Relaxed structures from a DFT study of the reaction O-H* + Zr(NMe2)4 → O-Zr(NMe2)3* + HNMe2 (first ligand exchange) on hydroxylated β-Ga2O3(010), with 5.8 terminal OH and 5.8 bridging OH per nm²

They can include metastable forms and reference structures, such as a clean host or a free molecule. Learned potentials proposed many of the starting structures, and made any amorphous part.

A slab (C8Ga48H56N4O88Zr), relaxed in r2SCAN+rVV10 with the first 64 atoms held:
205
Lattice="11.595 0 0 -2.9132 11.8541 0 0 0 30" pbc="T T F"
H 0.086 2.013 6
H 5.876 2.017 6.003
H 3.481 5.823 6.08
H 9.279 5.826 6.08
H 0.776 6.104 6.14
H 6.575 6.106 6.142
H 3.143 9.469 6.338
H 8.938 9.467 6.337
O 2.661 6.245 6.365
O 8.458 6.245 6.366
O -0.102 5.953 6.536
O 5.697 5.956 6.537
O 2.764 10.25 6.752
O 8.56 10.249 6.75
O -0.211 1.915 6.909
O 5.583 1.913 6.912
H -0.789 7.461 7.335
H 5.008 7.463 7.335
H 4.661 0.448 7.402
H 10.461 0.448 7.402
H -1.98 11.414 7.382
H 3.818 11.414 7.382
H 4.384 3.201 7.571
H 10.173 3.206 7.567
Ga 0.117 4.928 8.009
Ga 5.914 4.929 8.009
Ga 2.827 6.977 7.999
Ga 8.624 6.977 8
O 1.466 0.061 8.066
O 7.263 0.061 8.067
O -1.32 7.886 8.054
O 4.477 7.888 8.054
O 1.3 11.826 8.139
O 7.098 11.827 8.137
O 1.547 3.789 8.156
O 7.344 3.789 8.156
O 4.306 3.982 8.152
O 10.102 3.982 8.155
O 1.374 8.075 8.207
O 7.172 8.075 8.207
Ga 1.709 9.922 8.244
Ga 7.506 9.922 8.243
Ga 1.116 1.959 8.26
Ga 6.912 1.959 8.261
Ga 2.921 4.041 9.534
Ga 8.717 4.042 9.535
Ga 4.236 1.048 9.645
Ga 10.034 1.049 9.644
O 2.686 2.036 9.598
O 8.483 2.036 9.598
O 0.06 5.902 9.586
O 5.857 5.903 9.587
O 2.857 5.961 9.554
O 8.654 5.961 9.555
Ga -0.029 7.827 9.558
Ga 5.768 7.827 9.558
O 0.17 9.835 9.603
O 5.967 9.835 9.604
Ga -1.381 10.825 9.586
Ga 4.416 10.825 9.586
O 2.834 9.941 9.747
O 8.632 9.941 9.747
O 0.026 1.931 9.768
O 5.823 1.93 9.769
O 9.948 3.972 11.047
O -1.293 7.888 11.037
O 4.501 7.878 11.043
O 1.546 3.848 11.135
O 7.337 3.849 11.133
O 4.157 3.981 11.053
Ga -0.032 4.831 11.065
Ga 5.764 4.858 11.096
Ga 2.897 6.99 11.087
Ga 8.695 7.011 11.065
O 1.33 8.012 11.138
O 7.126 8.014 11.139
O 4.274 0.044 11.183
O 10.069 0.045 11.185
Ga 1.33 1.876 11.22
Ga 7.124 1.873 11.21
Ga 1.548 9.989 11.203
Ga 7.346 9.987 11.214
O -1.399 11.818 11.154
O 4.395 11.819 11.15
Ga 3.011 4.047 12.579
Ga 8.771 4.048 12.553
O 0.041 5.904 12.562
O 5.835 5.899 12.609
O 2.824 5.961 12.608
O 8.617 5.959 12.576
Ga -0.118 7.818 12.555
Ga 5.654 7.812 12.575
O 0.089 9.807 12.65
O 5.89 9.8 12.643
Ga 4.348 1.061 12.721
Ga 10.153 1.056 12.727
O 0.174 1.908 12.746
O 5.964 1.919 12.738
O 2.778 2.059 12.655
O 8.573 2.056 12.659
O 2.703 9.948 12.735
O 8.506 9.957 12.749
Ga -1.478 10.824 12.711
Ga 4.322 10.805 12.694
O 4.294 3.966 14.049
O 10.084 4.007 13.999
O -1.422 7.847 14.005
O 4.375 7.896 14.044
Ga 0.077 4.901 14.08
Ga 8.591 6.95 14.116
O 7.07 7.971 14.138
Ga 7.21 1.906 14.214
O 1.601 3.887 14.151
O 7.429 3.915 14.163
Ga 5.849 4.934 14.198
Ga 2.818 6.929 14.2
O 1.239 7.943 14.155
Ga 1.439 9.95 14.209
Ga 7.24 9.951 14.234
O 4.379 11.822 14.241
O 4.278 0.037 14.253
O 10.067 0.025 14.255
Ga 1.429 1.905 14.258
O -1.425 11.836 14.269
Ga 8.967 3.992 15.482
Ga 3.125 4.111 15.515
Ga 5.553 7.758 15.505
Ga -0.292 7.855 15.492
O 2.82 2.204 15.624
O 8.568 2.151 15.638
O 0.083 5.946 15.625
O 0.05 9.703 15.594
O 5.844 9.663 15.603
O 0.042 1.946 15.675
O 5.894 1.995 15.717
O 2.869 5.926 15.689
O 5.844 5.948 15.676
O 8.647 5.895 15.671
O 2.737 9.867 15.722
Ga 10.011 1.027 15.803
Ga 4.244 1.075 15.783
O 8.546 9.912 15.771
Ga -1.389 10.816 15.81
Ga 4.394 10.761 15.755
H -0.066 2.768 16.19
H -0.411 5.459 16.326
H 9.211 6.403 16.325
H 6.457 1.672 16.443
H 2.196 10.286 16.425
H 8.002 10.338 16.476
O 10.298 4.046 16.852
O -1.379 7.562 16.993
H 6.565 5.534 17.151
H 2.041 6.386 17.169
H -1.883 8.348 17.231
O 10.165 0.014 17.297
O 4.45 0.091 17.302
O 3.767 4.159 17.337
O 4.887 7.718 17.32
O 4.401 11.665 17.338
O -1.204 11.547 17.45
H 0.93 0.201 17.702
H 3.778 3.29 17.749
H 4.849 8.594 17.717
H 3.502 11.704 17.699
H 6.37 11.728 17.676
H 0.646 11.768 17.66
H 10.02 3.851 17.75
H 2.458 8.587 17.928
H 6.138 3.335 17.964
H 7.874 3.685 18.039
H 0.727 8.219 18.143
N 6.583 5.374 18.184
N 2.042 6.546 18.196
C 6.889 3.964 18.439
H 1.147 4.659 18.422
H 7.445 7.272 18.412
H 8.606 5.945 18.521
Zr 4.306 5.954 18.506
C 1.743 7.963 18.463
H 0.023 6.027 18.58
C 1.033 5.672 18.809
C 7.589 6.257 18.782
H 2.645 3.283 19.344
H 5.966 8.654 19.308
H 6.891 3.767 19.51
H 1.83 8.163 19.53
H 1.166 5.652 19.893
H 7.488 6.263 19.87
H 4.07 2.417 19.962
H 4.541 9.494 19.956
C 3.43 3.306 20.099
N 4.193 4.543 20.067
N 4.453 7.367 20.061
C 5.197 8.615 20.08
H 5.713 8.748 21.042
H 2.932 3.18 21.072
H 5.653 3.693 21.336
C 5.014 4.587 21.262
H 5.655 5.468 21.263
H 3.028 6.426 21.292
C 3.661 7.313 21.277
H 3.016 8.2 21.368
H 4.405 4.605 22.178
H 4.294 7.3 22.177

A slab (C8Ga48H56N4O88Zr), relaxed in r2SCAN+rVV10 with the first 64 atoms held:
205
Lattice="11.595 0 0 -2.9132 11.8541 0 0 0 30" pbc="T T F"
H 0.086 2.013 6
H 5.876 2.017 6.003
H 3.481 5.823 6.08
H 9.279 5.826 6.08
H 0.776 6.104 6.14
H 6.575 6.106 6.142
H 3.143 9.469 6.338
H 8.938 9.467 6.337
O 2.661 6.245 6.365
O 8.458 6.245 6.366
O -0.102 5.953 6.536
O 5.697 5.956 6.537
O 2.764 10.25 6.752
O 8.56 10.249 6.75
O -0.211 1.915 6.909
O 5.583 1.913 6.912
H -0.789 7.461 7.335
H 5.008 7.463 7.335
H 4.661 0.448 7.402
H 10.461 0.448 7.402
H -1.98 11.414 7.382
H 3.818 11.414 7.382
H 4.384 3.201 7.571
H 10.173 3.206 7.567
Ga 0.117 4.928 8.009
Ga 5.914 4.929 8.009
Ga 2.827 6.977 7.999
Ga 8.624 6.977 8
O 1.466 0.061 8.066
O 7.263 0.061 8.067
O -1.32 7.886 8.054
O 4.477 7.888 8.054
O 1.3 11.826 8.139
O 7.098 11.827 8.137
O 1.547 3.789 8.156
O 7.344 3.789 8.156
O 4.306 3.982 8.152
O 10.102 3.982 8.155
O 1.374 8.075 8.207
O 7.172 8.075 8.207
Ga 1.709 9.922 8.244
Ga 7.506 9.922 8.243
Ga 1.116 1.959 8.26
Ga 6.912 1.959 8.261
Ga 2.921 4.041 9.534
Ga 8.717 4.042 9.535
Ga 4.236 1.048 9.645
Ga 10.034 1.049 9.644
O 2.686 2.036 9.598
O 8.483 2.036 9.598
O 0.06 5.902 9.586
O 5.857 5.903 9.587
O 2.857 5.961 9.554
O 8.654 5.961 9.555
Ga -0.029 7.827 9.558
Ga 5.768 7.827 9.558
O 0.17 9.835 9.603
O 5.967 9.835 9.604
Ga -1.381 10.825 9.586
Ga 4.416 10.825 9.586
O 2.834 9.941 9.747
O 8.632 9.941 9.747
O 0.026 1.931 9.768
O 5.823 1.93 9.769
O 9.949 3.971 11.046
O -1.293 7.89 11.036
O 4.5 7.878 11.042
O 1.546 3.847 11.135
O 7.337 3.848 11.133
O 4.157 3.982 11.053
Ga -0.033 4.831 11.064
Ga 5.764 4.858 11.096
Ga 2.897 6.988 11.089
Ga 8.695 7.012 11.064
O 1.331 8.013 11.139
O 7.126 8.015 11.139
O 4.273 0.045 11.184
O 10.069 0.045 11.185
Ga 1.33 1.876 11.221
Ga 7.125 1.872 11.21
Ga 1.548 9.99 11.203
Ga 7.346 9.988 11.214
O -1.399 11.819 11.155
O 4.396 11.819 11.151
Ga 3.011 4.047 12.579
Ga 8.772 4.046 12.552
O 0.041 5.905 12.56
O 5.836 5.9 12.608
O 2.822 5.96 12.611
O 8.616 5.958 12.574
Ga -0.119 7.819 12.554
Ga 5.653 7.813 12.574
O 5.89 9.8 12.645
Ga 4.348 1.06 12.722
Ga 10.155 1.054 12.729
O 0.174 1.908 12.748
O 5.966 1.915 12.739
O 2.779 2.06 12.657
O 8.575 2.054 12.659
O 0.088 9.808 12.65
O 2.701 9.953 12.736
Ga -1.479 10.826 12.713
Ga 4.321 10.806 12.695
O 8.506 9.958 12.75
O 4.302 3.965 14.045
O 10.088 4.005 13.996
O -1.426 7.85 14.001
O 4.366 7.898 14.038
O 1.607 3.891 14.15
Ga 0.08 4.9 14.076
Ga 8.586 6.952 14.111
O 7.064 7.97 14.135
Ga 7.213 1.902 14.215
O 7.43 3.914 14.162
Ga 5.855 4.936 14.196
Ga 2.814 6.924 14.206
O 1.238 7.944 14.157
Ga 7.238 9.947 14.236
Ga 1.437 9.954 14.209
O 4.384 11.816 14.246
O 4.272 0.042 14.257
O 10.068 0.022 14.257
Ga 1.43 1.91 14.259
O -1.426 11.84 14.271
Ga 8.97 3.991 15.48
Ga 3.146 4.113 15.515
Ga 5.528 7.754 15.504
Ga -0.297 7.857 15.487
O 2.819 2.212 15.632
O 8.573 2.152 15.636
O 0.084 5.95 15.617
O 0.047 9.704 15.593
O 5.846 9.653 15.613
O 0.043 1.948 15.676
O 5.904 1.985 15.718
O 2.883 5.926 15.703
O 5.84 5.95 15.679
O 8.647 5.893 15.662
O 2.727 9.877 15.725
Ga 10.014 1.026 15.804
Ga 4.247 1.084 15.787
O 8.546 9.91 15.773
Ga -1.391 10.818 15.81
Ga 4.393 10.751 15.76
H -0.065 2.768 16.196
H -0.406 5.457 16.316
H 9.21 6.404 16.315
H 6.466 1.645 16.437
H 2.188 10.312 16.421
H 8.002 10.337 16.476
O 10.302 4.05 16.847
O -1.388 7.565 16.986
H 6.508 5.446 17.153
H 2.039 6.526 17.162
H -1.907 8.346 17.207
O 10.166 0.011 17.297
O 4.446 0.088 17.301
O 3.875 4.123 17.312
O 4.762 7.75 17.285
O 4.4 11.678 17.333
O -1.208 11.548 17.451
H 0.924 0.197 17.705
H 4.993 8.572 17.728
H 3.503 11.705 17.702
H 6.37 11.73 17.677
H 0.64 11.768 17.657
H 3.637 3.305 17.758
H 10.026 3.891 17.752
H 6.183 3.257 17.95
H 2.376 8.702 17.975
H 7.891 3.661 18.173
N 6.537 5.307 18.189
N 2.022 6.647 18.192
H 0.672 8.29 18.275
H 1.198 4.721 18.411
H 0.001 6.049 18.407
H 8.55 5.97 18.371
C 6.868 3.912 18.484
Zr 4.266 5.955 18.484
H 7.315 7.241 18.461
C 1.709 8.044 18.529
C 0.998 5.743 18.738
C 7.55 6.214 18.743
H 4.476 2.789 19.321
H 4.122 9.113 19.276
H 6.786 3.724 19.557
H 1.853 8.203 19.599
H 1.029 5.772 19.826
H 7.555 6.145 19.829
H 2.806 2.726 19.929
H 5.79 9.147 19.895
N 4.821 7.255 20.05
C 4.787 8.709 20.039
C 3.795 3.194 20.071
N 3.727 4.646 20.052
H 4.169 2.833 21.04
H 4.417 9.098 20.999
C 3.065 5.06 21.276
H 5.631 5.77 21.301
H 2.903 6.137 21.289
C 5.48 6.849 21.277
H 2.088 4.562 21.377
H 6.462 7.338 21.373
H 3.644 4.787 22.171
H 4.904 7.137 22.169

A slab (C8Ga48H56N4O88Zr), relaxed in r2SCAN+rVV10 with the first 64 atoms held:
205
Lattice="11.595 0 0 -2.9132 11.8541 0 0 0 30" pbc="T T F"
H 0.086 2.013 6
H 5.876 2.017 6.003
H 3.481 5.823 6.08
H 9.279 5.826 6.08
H 0.776 6.104 6.14
H 6.575 6.106 6.142
H 3.143 9.469 6.338
H 8.938 9.467 6.337
O 2.661 6.245 6.365
O 8.458 6.245 6.366
O -0.102 5.953 6.536
O 5.697 5.956 6.537
O 2.764 10.25 6.752
O 8.56 10.249 6.75
O -0.211 1.915 6.909
O 5.583 1.913 6.912
H -0.789 7.461 7.335
H 5.008 7.463 7.335
H 4.661 0.448 7.402
H 10.461 0.448 7.402
H -1.98 11.414 7.382
H 3.818 11.414 7.382
H 4.384 3.201 7.571
H 10.173 3.206 7.567
Ga 0.117 4.928 8.009
Ga 5.914 4.929 8.009
Ga 2.827 6.977 7.999
Ga 8.624 6.977 8
O 1.466 0.061 8.066
O 7.263 0.061 8.067
O -1.32 7.886 8.054
O 4.477 7.888 8.054
O 1.3 11.826 8.139
O 7.098 11.827 8.137
O 1.547 3.789 8.156
O 7.344 3.789 8.156
O 4.306 3.982 8.152
O 10.102 3.982 8.155
O 1.374 8.075 8.207
O 7.172 8.075 8.207
Ga 1.709 9.922 8.244
Ga 7.506 9.922 8.243
Ga 1.116 1.959 8.26
Ga 6.912 1.959 8.261
Ga 2.921 4.041 9.534
Ga 8.717 4.042 9.535
Ga 4.236 1.048 9.645
Ga 10.034 1.049 9.644
O 2.686 2.036 9.598
O 8.483 2.036 9.598
O 0.06 5.902 9.586
O 5.857 5.903 9.587
O 2.857 5.961 9.554
O 8.654 5.961 9.555
Ga -0.029 7.827 9.558
Ga 5.768 7.827 9.558
O 0.17 9.835 9.603
O 5.967 9.835 9.604
Ga -1.381 10.825 9.586
Ga 4.416 10.825 9.586
O 2.834 9.941 9.747
O 8.632 9.941 9.747
O 0.026 1.931 9.768
O 5.823 1.93 9.769
O 4.153 3.982 11.039
O 9.948 3.983 11.047
O -1.294 7.881 11.039
O 4.505 7.883 11.037
O 1.542 3.847 11.135
O 7.334 3.846 11.134
Ga -0.037 4.84 11.072
Ga 5.764 4.844 11.079
Ga 2.895 7.011 11.061
Ga 8.696 6.998 11.073
O 1.327 8.02 11.142
O 7.128 8.013 11.141
O -1.405 11.818 11.149
O 10.077 0.044 11.186
O 4.266 0.053 11.198
Ga 1.325 1.872 11.218
Ga 7.125 1.87 11.245
Ga 1.548 9.999 11.211
Ga 7.342 9.991 11.207
O 4.397 11.815 11.156
Ga 2.992 4.046 12.548
O 8.574 2.066 12.649
Ga 8.775 4.022 12.565
O 0.051 5.904 12.577
O 5.85 5.899 12.589
O 8.616 5.947 12.584
O 2.803 5.963 12.572
Ga -0.132 7.821 12.564
Ga 5.673 7.811 12.558
Ga 10.139 1.077 12.719
O 0.168 1.93 12.742
O 2.779 2.055 12.662
O 0.085 9.803 12.651
O 5.887 9.801 12.657
O 8.508 9.929 12.739
O 2.697 9.962 12.741
Ga -1.483 10.812 12.693
Ga 4.316 10.823 12.71
Ga 4.351 1.046 12.762
O 5.962 1.908 12.766
O 4.278 4.021 13.974
O 10.09 4.001 14.012
O -1.429 7.841 14.009
O 4.379 7.846 14
Ga 0.079 4.894 14.096
Ga 5.867 4.898 14.131
Ga 8.59 6.936 14.127
Ga 2.791 6.958 14.108
O 10.085 0.024 14.243
Ga 1.444 1.911 14.236
O 1.631 3.9 14.176
O 7.434 3.924 14.176
O 7.046 7.941 14.161
O 1.237 7.954 14.175
Ga 7.258 9.944 14.217
Ga 1.43 9.965 14.239
O -1.448 11.847 14.227
O 4.273 0.026 14.31
O 4.378 11.835 14.268
Ga 7.085 1.921 14.381
Ga 3.214 3.98 15.511
Ga 8.977 3.994 15.507
Ga -0.33 7.851 15.527
Ga 5.48 7.852 15.514
O 2.792 5.877 15.629
O 0.076 5.962 15.619
O 0.007 9.701 15.573
O 5.897 9.689 15.61
O 2.805 9.861 15.639
O 0.07 1.984 15.687
O 2.814 2.13 15.652
O 8.594 2.157 15.652
O 8.626 5.883 15.678
O 5.842 5.98 15.658
Ga 4.369 1.091 15.849
Ga 10.044 1.058 15.761
O 5.853 2.092 15.763
O 8.575 9.901 15.76
Ga 4.414 10.767 15.752
Ga -1.39 10.855 15.773
H -0.085 2.818 16.18
H 2.898 9.041 16.164
H 5.293 5.444 16.326
H -0.38 5.466 16.34
H 9.168 6.401 16.349
H 3.238 6.373 16.356
H 7.998 10.294 16.448
H 5.075 3.498 16.756
O 10.333 4.044 16.849
O 4.149 7.781 16.84
O 4.435 4.226 16.886
O -1.437 7.543 16.997
H 1.581 0.892 17.079
O 10.094 0.022 17.27
H -1.948 8.317 17.25
O -1.296 11.808 17.322
O 4.462 11.509 17.421
O 4.411 0.182 17.48
H 0.895 9.578 17.647
H 5.403 11.653 17.648
H 3.473 0 17.702
H 1.58 7.942 17.691
H 4.189 8.278 17.668
H 10.917 0.173 17.756
H 6.494 1.955 17.794
H 10.05 3.98 17.765
C 1.327 8.831 18.309
H 8.636 1.597 18.683
N 6.557 1.953 18.82
H 8.191 3.31 18.887
H 5.887 3.977 18.891
H 5.79 9.989 18.85
H 0.546 8.485 19.005
N 2.486 9.346 19.002
H 4.628 2.75 19.113
C 7.943 2.277 19.175
Zr 2.989 11.396 19.16
C 5.664 3.002 19.334
H 3.177 7.378 19.417
H 0.236 10.612 19.791
C 2.961 8.33 19.931
C 5.875 10.343 19.879
H 6.762 10.994 19.936
H 8.073 2.187 20.255
N 4.673 11.02 20.32
H 2.436 0.242 20.428
H 5.787 3.08 20.412
H 3.859 8.662 20.448
H 6.087 9.468 20.514
N 4.542 0.113 20.625
C 0.315 11.348 20.592
H 2.198 8.102 20.692
H 3.846 1.891 21.547
H 0.088 10.832 21.537
C 4.584 1.085 21.69
C 4.79 11.316 21.733
H 5.568 1.549 21.771
H 8.546 0.142 21.941
H 3.88 11.767 22.121
H 4.977 10.399 22.314
H 4.361 0.617 22.661

A slab (C8Ga48H56N4O88Zr), relaxed in r2SCAN+rVV10 with the first 64 atoms held:
205
Lattice="11.595 0 0 -2.9132 11.8541 0 0 0 30" pbc="T T F"
H 0.086 2.013 6
H 5.876 2.017 6.003
H 3.481 5.823 6.08
H 9.279 5.826 6.08
H 0.776 6.104 6.14
H 6.575 6.106 6.142
H 3.143 9.469 6.338
H 8.938 9.467 6.337
O 2.661 6.245 6.366
O 8.458 6.245 6.366
O -0.102 5.953 6.536
O 5.697 5.956 6.538
O 2.764 10.25 6.752
O 8.56 10.249 6.75
O -0.211 1.915 6.909
O 5.583 1.913 6.912
H -0.789 7.461 7.334
H 5.008 7.463 7.335
H 4.661 0.448 7.402
H 10.461 0.448 7.402
H -1.98 11.414 7.382
H 3.818 11.414 7.382
H 4.384 3.201 7.571
H 10.173 3.206 7.567
Ga 0.117 4.928 8.009
Ga 5.914 4.929 8.009
Ga 2.827 6.977 7.999
Ga 8.624 6.977 8
O 1.466 0.061 8.066
O 7.262 0.062 8.067
O -1.32 7.886 8.054
O 4.476 7.888 8.054
O 1.3 11.826 8.138
O 7.098 11.827 8.137
O 1.547 3.789 8.156
O 7.344 3.789 8.156
O 4.306 3.982 8.152
O 10.102 3.982 8.155
O 1.374 8.075 8.206
O 7.172 8.075 8.206
Ga 1.709 9.922 8.244
Ga 7.506 9.922 8.244
Ga 1.116 1.959 8.26
Ga 6.912 1.959 8.261
Ga 2.921 4.041 9.534
Ga 8.717 4.042 9.535
Ga 4.236 1.048 9.644
Ga 10.034 1.049 9.644
O 2.686 2.036 9.598
O 8.483 2.036 9.598
O 0.06 5.902 9.586
O 5.857 5.903 9.587
O 2.857 5.961 9.554
O 8.654 5.961 9.554
Ga -0.03 7.827 9.558
Ga 5.768 7.827 9.558
O 0.17 9.834 9.603
O 5.967 9.835 9.604
Ga -1.381 10.825 9.586
Ga 4.416 10.825 9.586
O 2.834 9.941 9.747
O 8.632 9.941 9.747
O 0.026 1.931 9.768
O 5.823 1.93 9.769
O 4.15 3.979 11.046
O 9.949 3.976 11.046
O -1.292 7.882 11.041
O 4.497 7.881 11.043
O 1.543 3.847 11.123
O 7.337 3.849 11.136
Ga -0.032 4.834 11.066
Ga 5.758 4.841 11.069
Ga 2.894 6.989 11.092
Ga 8.694 7.008 11.069
O 1.331 8.012 11.14
O 7.125 8.015 11.143
O 4.279 0.045 11.186
O 10.069 0.044 11.186
Ga 1.334 1.868 11.218
Ga 7.127 1.87 11.218
Ga 1.553 9.991 11.211
Ga 7.348 9.988 11.21
O -1.4 11.81 11.157
O 4.401 11.815 11.155
O 2.778 2.048 12.645
Ga 2.981 4.043 12.565
Ga 8.785 4.042 12.559
O 0.044 5.9 12.567
O 5.846 5.911 12.569
O 2.828 5.96 12.613
O 8.611 5.958 12.584
Ga -0.111 7.813 12.561
Ga 5.644 7.822 12.57
Ga 4.355 1.062 12.732
Ga 10.152 1.068 12.723
O 0.173 1.914 12.737
O 5.975 1.914 12.741
O 8.575 2.064 12.661
O 0.096 9.796 12.654
O 5.886 9.795 12.652
O 2.712 9.944 12.743
O 8.509 9.943 12.745
Ga -1.47 10.816 12.715
Ga 4.321 10.817 12.708
O 4.305 3.962 13.984
O 10.082 4.017 14.009
O -1.406 7.847 14.014
O 1.62 3.883 14.117
Ga 0.09 4.885 14.082
Ga 5.863 4.886 14.078
Ga 8.611 6.954 14.122
O 4.374 7.84 14.072
O 10.073 0.041 14.25
Ga 1.427 1.907 14.249
O 7.429 3.916 14.179
Ga 2.807 6.871 14.238
O 1.262 7.928 14.182
O 7.057 7.943 14.166
Ga 1.449 9.948 14.226
Ga 7.25 9.972 14.22
O 4.259 0.03 14.253
Ga 7.202 1.9 14.259
O -1.435 11.833 14.269
O 4.375 11.833 14.259
Ga 3.223 4.042 15.523
Ga 8.989 4 15.512
Ga -0.275 7.84 15.511
Ga 5.567 7.831 15.5
O 2.792 2.196 15.635
O 8.58 2.165 15.638
O 0.091 5.931 15.621
O 5.88 5.949 15.612
O 0.046 9.691 15.589
O 5.849 9.707 15.558
O 5.85 1.93 15.664
O 0.037 1.974 15.65
O 2.904 5.841 15.722
O 8.647 5.907 15.676
O 2.735 9.918 15.734
O 8.541 9.894 15.743
Ga 4.211 1.044 15.811
Ga 10.02 1.042 15.806
Ga -1.394 10.799 15.804
Ga 4.394 10.796 15.786
H -0.007 2.748 16.237
H 5.731 2.749 16.197
H -0.395 5.449 16.332
H 5.361 5.394 16.255
H 9.207 6.409 16.339
H 2.203 10.379 16.433
H 8.007 10.323 16.452
O 4.657 3.953 16.797
O 10.285 4.06 16.897
O -1.35 7.538 17.017
O 10.207 0.023 17.289
H -1.785 8.336 17.335
O 1.509 11.841 17.271
H 2.954 6.339 17.361
O 5.065 7.888 17.357
H 2.386 8.46 17.484
O 4.574 11.394 17.485
O -1.253 11.498 17.459
H 5.275 8.806 17.592
H 6.401 11.717 17.649
H 0.851 0.102 17.719
H 4.621 4.289 17.704
H 0.629 11.679 17.656
H 9.948 3.989 17.793
H 7.288 5.801 17.816
H 3.769 11.839 17.781
H 7.117 4.05 17.946
H 0.919 7.606 18.028
H 1.091 5.296 18.306
C 1.965 7.831 18.266
N 2.768 6.594 18.358
H 7.598 7.938 18.425
C 7.107 4.99 18.523
H 7.421 9.693 18.614
H 2.598 4.563 18.897
C 1.991 5.472 18.908
H 7.947 4.953 19.234
N 5.837 5.158 19.208
H 1.977 8.39 19.203
C 7.419 8.734 19.155
Zr 4.876 6.989 19.366
H 5.498 3.091 19.507
H 8.283 8.749 19.837
H 1.698 5.672 19.936
N 6.179 8.518 19.88
C 5.565 4.026 20.082
H 5.878 10.569 20.307
H 4.62 4.164 20.611
H 6.359 3.891 20.831
C 5.946 9.597 20.82
N 3.826 6.989 21.135
H 1.831 7.642 21.055
H 5.012 9.438 21.362
H 6.762 9.674 21.554
H 5.787 6.369 21.661
C 2.593 7.36 21.78
C 4.824 6.616 22.129
H 2.189 6.533 22.383
H 2.736 8.212 22.463
H 4.51 5.733 22.704
H 5.023 7.435 22.835
